Relaxed point defects in VMg4O5 (R-3m)

Each is one defect in a periodic cell, named by the atoms that it adds and removes. Nearby atoms may have rearranged, and its site needn't be the most stable one. Unless it was free, the lattice is the bulk crystal's, which may come from another functional.

One Mg vacancy (Mg63O80V16, net moment 0.2 μB), relaxed in r2SCAN:
159
Lattice="11.8628 0 0 5.9314 -10.3072 -0.0068 13.3457 -0.8669 -12.285" pbc="T T T"
V 23.658 -8.591 -12.284
V 26.623 -8.596 -12.284
V 29.601 -8.6 -12.28
V 16.373 -6.015 -12.285
V 22.292 -6.038 -12.285
V 25.265 -6.019 -12.282
V 14.783 -3.393 -12.254
V 20.691 -3.444 -12.283
V 16.303 -0.892 -12.252
V 19.339 -0.874 -12.276
V 22.305 -0.871 -12.275
V 13.411 -0.925 -12.238
O 20.771 -10.198 -11.12
O 13.228 -2.627 -11.074
O 16.398 -2.645 -11.117
O 17.835 -10.316 -10.995
O 23.725 -10.317 -11.017
O 26.72 -10.301 -10.988
O 16.278 -7.725 -10.989
O 19.252 -7.699 -11.012
O 22.208 -7.723 -10.987
O 25.172 -7.727 -10.986
O 17.835 -5.155 -10.99
O 20.785 -5.155 -10.992
O 14.858 -5.127 -11.004
O 23.737 -5.141 -11.014
O 19.248 -2.579 -10.983
O 22.203 -2.576 -10.988
Mg 16.321 -9.453 -9.779
Mg 19.315 -9.533 -9.777
Mg 22.204 -9.532 -9.776
Mg 25.196 -9.454 -9.781
Mg 14.824 -6.859 -9.779
Mg 17.788 -6.875 -9.777
Mg 20.752 -6.879 -9.777
Mg 23.723 -6.87 -9.776
Mg 19.274 -4.286 -9.769
Mg 22.253 -4.284 -9.784
Mg 13.394 -4.22 -9.772
Mg 16.257 -4.221 -9.766
Mg 11.945 -1.707 -9.757
Mg 17.706 -1.714 -9.775
Mg 20.758 -1.714 -9.775
O 14.824 -8.589 -8.58
O 17.785 -8.576 -8.586
O 20.755 -8.594 -8.592
O 23.727 -8.578 -8.585
O 13.337 -6.024 -8.585
O 16.319 -6.025 -8.584
O 19.28 -6.012 -8.579
O 22.241 -6.011 -8.583
O 11.861 -3.436 -8.582
O 17.788 -3.436 -8.584
O 20.757 -3.439 -8.577
O 10.366 -0.858 -8.574
O 19.291 -0.858 -8.581
O 14.826 -3.545 -8.5
O 13.254 -0.804 -8.494
O 16.404 -0.807 -8.505
Mg 20.759 -10.365 -7.434
Mg 14.828 -10.311 -7.367
Mg 23.732 -10.305 -7.354
Mg 13.341 -7.732 -7.365
Mg 16.311 -7.731 -7.365
Mg 19.274 -7.749 -7.366
Mg 22.242 -7.748 -7.366
Mg 20.761 -5.156 -7.362
Mg 11.875 -5.148 -7.364
Mg 17.78 -5.15 -7.365
Mg 10.391 -2.57 -7.361
Mg 13.392 -2.55 -7.429
Mg 19.263 -2.569 -7.363
Mg 16.262 -2.55 -7.432
Mg 17.786 -10.304 -7.349
Mg 14.827 -5.164 -7.348
O 13.348 -9.45 -6.139
O 16.307 -9.448 -6.138
O 19.274 -9.439 -6.124
O 22.244 -9.441 -6.129
O 11.862 -6.875 -6.141
O 14.828 -6.881 -6.138
O 17.794 -6.877 -6.142
O 20.759 -6.875 -6.147
O 10.379 -4.299 -6.144
O 13.336 -4.308 -6.124
O 16.319 -4.308 -6.126
O 19.278 -4.299 -6.148
O 8.897 -1.721 -6.138
O 11.851 -1.725 -6.119
O 14.828 -1.721 -6.137
O 17.805 -1.724 -6.125
Mg 14.827 -3.44 -4.953
Mg 17.786 -3.437 -4.952
Mg 11.857 -8.594 -4.933
Mg 14.827 -8.595 -4.934
Mg 17.797 -8.594 -4.934
Mg 20.761 -8.604 -4.946
Mg 10.382 -6.018 -4.94
Mg 13.343 -6.015 -4.931
Mg 16.313 -6.016 -4.937
Mg 19.276 -6.019 -4.944
Mg 8.899 -3.44 -4.942
Mg 11.871 -3.438 -4.944
Mg 7.414 -0.866 -4.933
Mg 10.381 -0.866 -4.929
Mg 13.348 -0.865 -4.946
Mg 16.31 -0.864 -4.949
O 11.863 -10.315 -3.702
O 14.831 -10.314 -3.708
O 17.796 -10.311 -3.701
O 20.763 -10.317 -3.7
O 10.375 -7.736 -3.704
O 13.343 -7.738 -3.706
O 16.313 -7.739 -3.701
O 19.275 -7.734 -3.7
O 8.9 -5.161 -3.713
O 11.863 -5.159 -3.699
O 14.831 -5.163 -3.703
O 17.8 -5.164 -3.713
O 7.417 -2.585 -3.708
O 10.376 -2.587 -3.699
O 13.347 -2.584 -3.7
O 16.311 -2.583 -3.707
Mg 10.373 -9.463 -2.499
Mg 13.343 -9.456 -2.503
Mg 16.312 -9.455 -2.498
Mg 19.275 -9.456 -2.508
Mg 8.903 -6.88 -2.517
Mg 11.865 -6.88 -2.503
Mg 14.829 -6.88 -2.501
Mg 17.794 -6.878 -2.51
Mg 7.417 -4.3 -2.526
Mg 10.383 -4.301 -2.505
Mg 13.348 -4.297 -2.498
Mg 16.307 -4.306 -2.524
Mg 5.935 -1.723 -2.515
Mg 8.896 -1.726 -2.508
Mg 11.868 -1.728 -2.512
Mg 14.837 -1.733 -2.507
O 8.865 -8.606 -1.293
O 11.825 -8.603 -1.305
O 14.802 -8.601 -1.306
O 17.79 -8.608 -1.274
O 7.431 -5.997 -1.309
O 10.401 -6.02 -1.307
O 13.376 -6.017 -1.305
O 16.348 -6.017 -1.304
O 5.919 -3.458 -1.333
O 8.868 -3.459 -1.296
O 11.845 -3.427 -1.281
O 14.818 -3.438 -1.294
O 4.467 -0.898 -1.268
O 7.441 -0.873 -1.305
O 10.413 -0.871 -1.305
O 13.373 -0.873 -1.3
V 7.374 -7.683 -0.013
V 5.976 -5.124 -0.005
V 4.459 -2.634 -0.009
V 10.306 -2.552 -0.009
